Relaxed structures from a DFT study of an O vacancy in a stack of monoclinic HfO2(010) between W(110) electrodes

They can include metastable forms and reference structures, such as a clean host or a free molecule. Learned potentials proposed many of the starting structures, and made any amorphous part.

A periodic cell (Hf56O111W75, net moment 0.4 μB), relaxed in HSE06:
242
Lattice="10.59 0 0 -1.6816 10.0883 0 0.0803 -0.7164 30.0287" pbc="T T T"
W 5.765 4.902 0.016
W 6.15 7.564 0.041
W 5.567 2.265 0.104
W 8.532 5.542 0.145
W 0.788 6.175 0.064
W 3.34 6.882 0.113
W 3.221 4.244 0.179
W 4.12 0.474 2.183
W 6.851 1.152 2.156
W 9.563 1.827 2.158
W 1.671 2.484 2.201
W 4.384 3.169 2.243
W 7.107 3.849 2.247
W 9.824 4.5 2.213
W 7.368 6.539 2.225
W -0.513 7.205 2.236
W 2.2 7.887 2.245
W 4.91 8.565 2.192
W 7.643 9.225 2.188
W -0.249 9.896 2.177
W 1.922 5.175 2.258
W 4.68 5.862 2.28
W 8.091 0.148 4.405
W 0.204 0.826 4.433
W 2.908 1.49 4.438
W 5.631 2.157 4.439
W 8.342 2.832 4.42
W 5.888 4.856 4.446
W 6.151 7.556 4.432
W 8.856 8.22 4.434
W 0.955 8.9 4.448
W 3.683 9.57 4.427
W 0.456 3.5 4.458
W 3.165 4.176 4.491
W 8.604 5.525 4.464
W 0.713 6.208 4.471
W 3.423 6.879 4.465
W 6.848 1.158 6.623
W 9.585 1.807 6.648
W 4.945 8.578 6.636
W 4.135 0.489 6.659
W 1.673 2.503 6.749
W 4.391 3.177 6.691
W 7.128 3.846 6.68
W -0.733 4.532 6.692
W 1.919 5.167 6.71
W 4.677 5.877 6.658
W 7.398 6.532 6.678
W -0.52 7.185 6.711
W 2.203 7.882 6.671
W 7.617 9.21 6.654
W -0.25 9.891 6.677
W 8.37 2.873 8.708
W 3.378 6.893 8.714
W 3.224 4.235 8.849
W 6.115 7.531 8.846
W 3.694 9.578 8.796
W 8.06 0.171 8.918
W 0.067 0.763 8.854
W 2.972 1.504 8.921
W 5.657 2.132 8.896
W 5.91 4.879 8.864
W 8.828 8.202 8.944
W 0.884 8.935 8.874
W 8.572 5.476 9.046
W 0.655 6.23 8.953
W 0.507 3.503 9.099
O 2.303 3.049 10.282
O 0.092 1.884 10.54
O 2.635 0.129 10.62
O 4.528 4.781 10.564
O 5.596 7.522 10.837
O 3.623 9.423 10.815
O 7.984 0.036 10.878
O 5.89 2.394 11.013
Hf 7.34 8.484 11.425
Hf 7.794 3.465 11.507
Hf 3.964 2.949 11.579
Hf 1.946 8.63 11.56
Hf 0.997 0.751 11.931
Hf 6.353 0.556 12.037
Hf 0.114 5.696 11.968
Hf 5.436 5.936 12.025
O 1.816 6.769 12.461
O 2.648 1.791 12.666
O 7.927 1.857 12.697
O 7.151 6.871 12.711
O 9.244 4.389 12.809
O 8.516 9.521 12.882
O 3.952 4.421 13.05
O 6.592 4.423 12.993
O 0.568 9.371 13.08
O 3.167 9.508 13.173
O 5.14 1.937 13.276
O -0.798 6.864 13.32
O 5.828 9.446 13.269
O 0.079 1.834 13.425
O 4.411 6.916 13.417
Hf 8.942 0.752 14.114
Hf 2.694 5.8 14.074
Hf 8.1 5.769 14.084
Hf 3.577 0.733 14.172
Hf 0.08 3.538 14.527
Hf -0.761 8.551 14.534
Hf 5.331 3.556 14.604
Hf 4.508 8.581 14.632
O 8.928 2.492 15.196
O 2.732 7.515 15.213
O 8.116 7.5 15.2
O 3.657 2.466 15.278
O 1.512 4.864 15.545
O 6.794 4.897 15.543
O 2.316 -0.147 15.603
O 10.29 -0.147 15.619
O 9.45 4.917 15.616
O 4.97 -0.127 15.73
O 7.655 -0.114 15.675
O 4.14 4.918 15.688
O 6.289 2.446 15.999
O 0.984 2.475 16.032
O 0.14 7.5 16.016
O 5.445 7.504 16.057
Hf 2.705 3.523 16.733
Hf 8.005 3.511 16.694
Hf 1.861 8.562 16.741
Hf 7.183 8.559 16.706
Hf 0.962 0.747 17.144
Hf 0.127 5.775 17.137
Hf 6.28 0.734 17.175
Hf 5.418 5.787 17.17
O 2.688 1.78 17.818
O 7.997 1.8 17.814
O 1.858 6.821 17.813
O 7.165 6.819 17.804
O 3.982 4.405 18.211
O 6.631 4.385 18.23
O 9.286 4.399 18.154
O 3.156 9.432 18.219
O 8.454 9.443 18.161
O 1.336 4.399 18.256
O 0.502 9.434 18.252
O 5.81 9.431 18.274
O 0.052 1.788 18.632
O 5.345 1.798 18.636
O -0.772 6.817 18.622
O 4.506 6.832 18.646
Hf 8.911 0.735 19.309
Hf 3.622 0.75 19.315
Hf 2.773 5.791 19.328
Hf 8.073 5.764 19.296
Hf 0.058 3.515 19.748
Hf 5.347 3.529 19.748
Hf -0.76 8.542 19.738
Hf 4.529 8.57 19.764
O 3.618 2.486 20.399
O 8.912 2.477 20.387
O 2.805 7.509 20.443
O 8.108 7.491 20.389
O 6.78 4.902 20.741
O 2.348 -0.153 20.764
O 10.283 -0.154 20.84
O 7.632 -0.144 20.765
O 1.49 4.916 20.78
O 4.984 -0.133 20.879
O 4.134 4.899 20.906
O 9.43 4.9 20.875
O 0.987 2.469 21.207
O 6.261 2.458 21.213
O 0.168 7.507 21.227
O 5.47 7.479 21.205
Hf 2.691 3.533 21.921
Hf 7.968 3.522 21.89
Hf 7.176 8.537 21.875
Hf 1.879 8.583 21.925
Hf 0.993 0.716 22.309
Hf 6.237 0.769 22.366
Hf 0.135 5.783 22.358
Hf 5.4 5.795 22.381
O 2.713 1.791 22.958
O 7.991 1.768 22.964
O 7.153 6.838 23.052
O 1.851 6.879 23.089
O 5.802 9.361 23.319
O 1.324 4.389 23.443
O 6.588 4.36 23.354
O 9.259 4.362 23.406
O 0.522 9.45 23.431
O 8.495 9.352 23.373
O 3.165 9.463 23.404
O 3.932 4.446 23.462
O 0.078 1.745 23.764
O -0.732 6.821 23.843
O 5.334 1.863 23.871
O 4.469 6.855 23.856
Hf 8.897 0.627 24.369
Hf 3.581 0.804 24.531
Hf 8.084 5.738 24.468
Hf 2.738 5.8 24.547
Hf -0.018 3.423 24.945
Hf 4.552 8.656 24.916
Hf 5.272 3.584 25.005
Hf -0.661 8.583 25.01
O 7.369 0.129 25.625
O 9.085 2.162 25.637
O 3.48 2.542 25.656
O 6.681 4.983 25.738
O 2.385 -0.142 25.918
O 1.315 4.936 25.927
O 8.553 7.199 25.871
O 4.94 -0.043 25.95
O 3.083 7.405 25.962
O 10.13 -0.395 26.097
O 9.257 4.635 26.151
O 3.949 4.941 26.235
O 5.825 7.606 26.314
O 0.511 7.56 26.431
O 0.852 2.408 26.514
O 6.144 2.667 26.602
Hf 2.444 3.596 27.103
Hf 1.97 8.88 27.162
Hf 6.421 0.749 27.393
Hf 9.931 1.245 27.39
Hf 7.491 4.082 27.383
Hf -0.191 5.93 27.358
Hf 7.498 8.093 27.363
Hf 4.511 6.577 27.505
O 8.247 -0.269 27.917
O 8.215 2.181 27.926
O 4 8.733 27.895
O 8.537 6.046 28.239
O 6.023 5.319 28.278
O 0.655 4.316 28.355
O 4.535 0.863 28.461
O 2.353 2.403 28.786
W 8.18 -0.592 29.947
W 3.027 0.726 29.895
W 3.735 8.711 29.888
W 0.341 0 29.989
W 8.388 2.214 29.951
W 0.547 2.737 29.958
W 8.966 7.448 29.982
W 1.038 8.167 29.997

A periodic cell (Hf56O111W75, net moment 1 μB), relaxed in HSE06:
242
Lattice="10.59 0 0 -1.6816 10.0883 0 0.0803 -0.7164 30.0287" pbc="T T T"
W 5.823 4.917 0.026
W 1.006 8.896 0.002
W 5.62 2.276 0.121
W 8.581 5.568 0.14
W 0.838 6.187 0.084
W 3.399 6.897 0.135
W 6.185 7.573 0.061
W 3.276 4.257 0.193
W 4.179 0.488 2.204
W 6.906 1.164 2.17
W 9.617 1.842 2.173
W 1.729 2.499 2.215
W -0.713 4.519 2.215
W 7.428 6.556 2.237
W 4.968 8.578 2.212
W 7.698 9.241 2.207
W -0.191 9.91 2.201
W 4.443 3.184 2.257
W 7.167 3.862 2.26
W 1.979 5.185 2.275
W 4.739 5.872 2.299
W -0.458 7.222 2.254
W 2.26 7.899 2.265
W 8.151 0.161 4.428
W 0.265 0.838 4.447
W 8.403 2.844 4.434
W 3.746 9.578 4.448
W 2.974 1.499 4.453
W 5.696 2.169 4.463
W 0.517 3.509 4.474
W 3.229 4.187 4.506
W 5.951 4.865 4.466
W 8.668 5.532 4.48
W 0.778 6.223 4.485
W 3.486 6.889 4.487
W 6.215 7.563 4.451
W 8.919 8.23 4.453
W 1.018 8.909 4.469
W 6.917 1.162 6.647
W 4.199 0.5 6.683
W 9.649 1.812 6.668
W 4.46 3.177 6.716
W 7.201 3.848 6.721
W -0.666 4.537 6.698
W 1.992 5.18 6.724
W 4.744 5.883 6.68
W 7.466 6.539 6.686
W -0.455 7.188 6.735
W 2.282 7.89 6.703
W 5.003 8.589 6.663
W 7.685 9.22 6.663
W -0.181 9.897 6.689
W 1.742 2.514 6.756
W 8.454 2.864 8.742
W 0.149 0.771 8.848
W 3.452 6.901 8.77
W 6.221 7.528 8.813
W 3.782 9.616 8.839
W 3.292 4.24 8.854
W 5.974 4.878 8.881
W 0.764 6.227 8.938
W 0.943 8.942 8.887
W 8.129 0.146 8.954
W 3.038 1.495 8.958
W 5.7 2.101 8.97
W 8.924 8.195 8.984
W 0.581 3.51 9.091
W 8.652 5.474 9.134
O 2.329 3.068 10.273
O 0.124 1.896 10.525
O 4.569 4.793 10.564
O 2.703 0.11 10.66
O 5.705 7.413 10.781
O 3.705 9.033 10.813
O 8.087 -0.048 10.906
O 5.907 2.513 11.038
Hf 7.408 8.386 11.442
Hf 7.768 3.506 11.496
Hf 3.954 2.958 11.588
Hf 1.928 8.543 11.575
Hf 6.337 0.539 11.799
Hf -0.175 5.761 11.785
Hf 0.987 0.719 11.91
Hf 5.401 5.937 12.062
O 1.651 6.682 12.46
O 7.879 1.844 12.637
O 2.578 1.821 12.662
O 7.033 6.915 12.843
O 9.218 4.394 12.856
O 8.485 9.508 12.899
O 6.556 4.439 13.024
O 3.884 4.454 13.04
O 0.533 9.364 13.091
O 3.12 9.561 13.092
O 5.077 1.964 13.235
O 5.752 9.468 13.216
O -0.918 6.896 13.288
O 0.013 1.822 13.388
O 4.301 6.971 13.354
Hf 8.854 0.735 14.047
Hf 3.535 0.741 14.127
Hf 8.045 5.773 14.123
Hf 2.664 5.863 14.057
Hf -0.025 3.469 14.531
Hf -0.815 8.566 14.531
Hf 5.278 3.545 14.595
Hf 4.471 8.642 14.582
O 8.866 2.477 15.182
O 2.695 7.542 15.185
O 3.607 2.469 15.264
O 8.1 7.484 15.256
O 1.441 4.848 15.426
O 2.271 -0.137 15.597
O 7.604 -0.108 15.646
O 10.235 -0.142 15.612
O 6.735 4.897 15.564
O 9.392 4.9 15.631
O 4.926 -0.111 15.697
O 4.08 4.938 15.661
O 6.24 2.446 15.99
O 0.918 2.471 16.027
O 0.117 7.493 15.986
O 5.398 7.513 16.007
Hf 2.648 3.528 16.702
Hf 7.948 3.513 16.703
Hf 1.818 8.576 16.72
Hf 7.13 8.568 16.695
Hf 0.914 0.734 17.132
Hf 0.072 5.787 17.124
Hf 5.369 5.801 17.144
Hf 6.232 0.733 17.16
O 2.644 1.789 17.797
O 7.952 1.797 17.806
O 1.82 6.818 17.78
O 7.102 6.83 17.807
O 1.284 4.405 18.213
O 3.934 4.405 18.183
O 6.583 4.388 18.219
O 9.235 4.4 18.159
O 0.461 9.434 18.239
O 3.112 9.438 18.195
O 8.411 9.442 18.156
O 5.762 9.435 18.259
O 0.014 1.787 18.623
O 5.304 1.798 18.622
O -0.817 6.824 18.602
O 4.459 6.838 18.626
Hf 8.874 0.734 19.301
Hf 3.579 0.755 19.297
Hf 2.733 5.791 19.302
Hf 8.024 5.769 19.287
Hf 0.019 3.513 19.735
Hf 5.309 3.527 19.737
Hf -0.796 8.544 19.735
Hf 4.49 8.568 19.752
O 3.58 2.486 20.384
O 8.879 2.476 20.377
O 2.764 7.509 20.418
O 8.075 7.494 20.38
O 6.744 4.898 20.729
O 2.314 -0.154 20.752
O 10.25 -0.152 20.833
O 7.599 -0.147 20.755
O 1.457 4.907 20.753
O 4.949 -0.135 20.866
O 4.098 4.899 20.89
O 9.395 4.898 20.871
O 0.951 2.469 21.203
O 6.23 2.453 21.201
O 0.138 7.501 21.216
O 5.43 7.482 21.194
Hf 2.66 3.527 21.913
Hf 7.939 3.519 21.885
Hf 7.146 8.54 21.87
Hf 1.851 8.578 21.913
Hf 0.966 0.717 22.306
Hf 0.114 5.771 22.346
Hf 6.215 0.759 22.354
Hf 5.369 5.79 22.365
O 2.696 1.783 22.948
O 7.972 1.762 22.955
O 7.133 6.823 23.014
O 1.843 6.867 23.069
O 6.557 4.353 23.334
O 5.781 9.358 23.317
O 9.238 4.349 23.407
O 1.304 4.385 23.433
O 0.499 9.443 23.416
O 8.472 9.355 23.364
O 3.145 9.45 23.394
O 3.911 4.435 23.452
O 0.068 1.746 23.773
O -0.733 6.803 23.835
O 5.321 1.846 23.863
O 4.458 6.844 23.86
Hf 8.882 0.635 24.375
Hf 8.054 5.739 24.445
Hf 3.568 0.784 24.522
Hf 2.722 5.79 24.538
Hf 4.541 8.646 24.92
Hf -0.035 3.425 24.956
Hf 5.261 3.568 24.991
Hf -0.687 8.569 24.99
O 7.365 0.114 25.628
O 9.066 2.176 25.642
O 3.479 2.52 25.646
O 6.678 4.95 25.721
O 8.435 7.258 25.744
O 2.382 -0.176 25.908
O 1.318 4.919 25.925
O 4.927 -0.061 25.953
O 3.056 7.386 25.964
O 10.136 -0.381 26.099
O 9.25 4.661 26.196
O 3.951 4.925 26.234
O 5.801 7.604 26.326
O 0.848 2.403 26.518
O 0.448 7.539 26.458
O 6.142 2.645 26.594
Hf 2.459 3.574 27.099
Hf 1.954 8.846 27.158
Hf 7.504 8.089 27.34
Hf 6.427 0.727 27.404
Hf 9.939 1.232 27.415
Hf 7.478 4.038 27.367
Hf -0.151 5.889 27.414
Hf 4.515 6.556 27.516
O 8.254 -0.276 27.925
O 8.217 2.161 27.937
O 3.996 8.721 27.897
O 8.591 6.306 28.2
O 6.08 5.349 28.267
O 0.743 4.293 28.373
O 4.581 0.88 28.485
O 2.413 2.405 28.8
W 3.076 0.737 29.915
W 3.777 8.724 29.893
W 8.223 -0.584 29.95
W 0.38 0.026 30.008
W 8.437 2.234 29.962
W 0.595 2.756 29.963
W 9.018 7.481 30.005
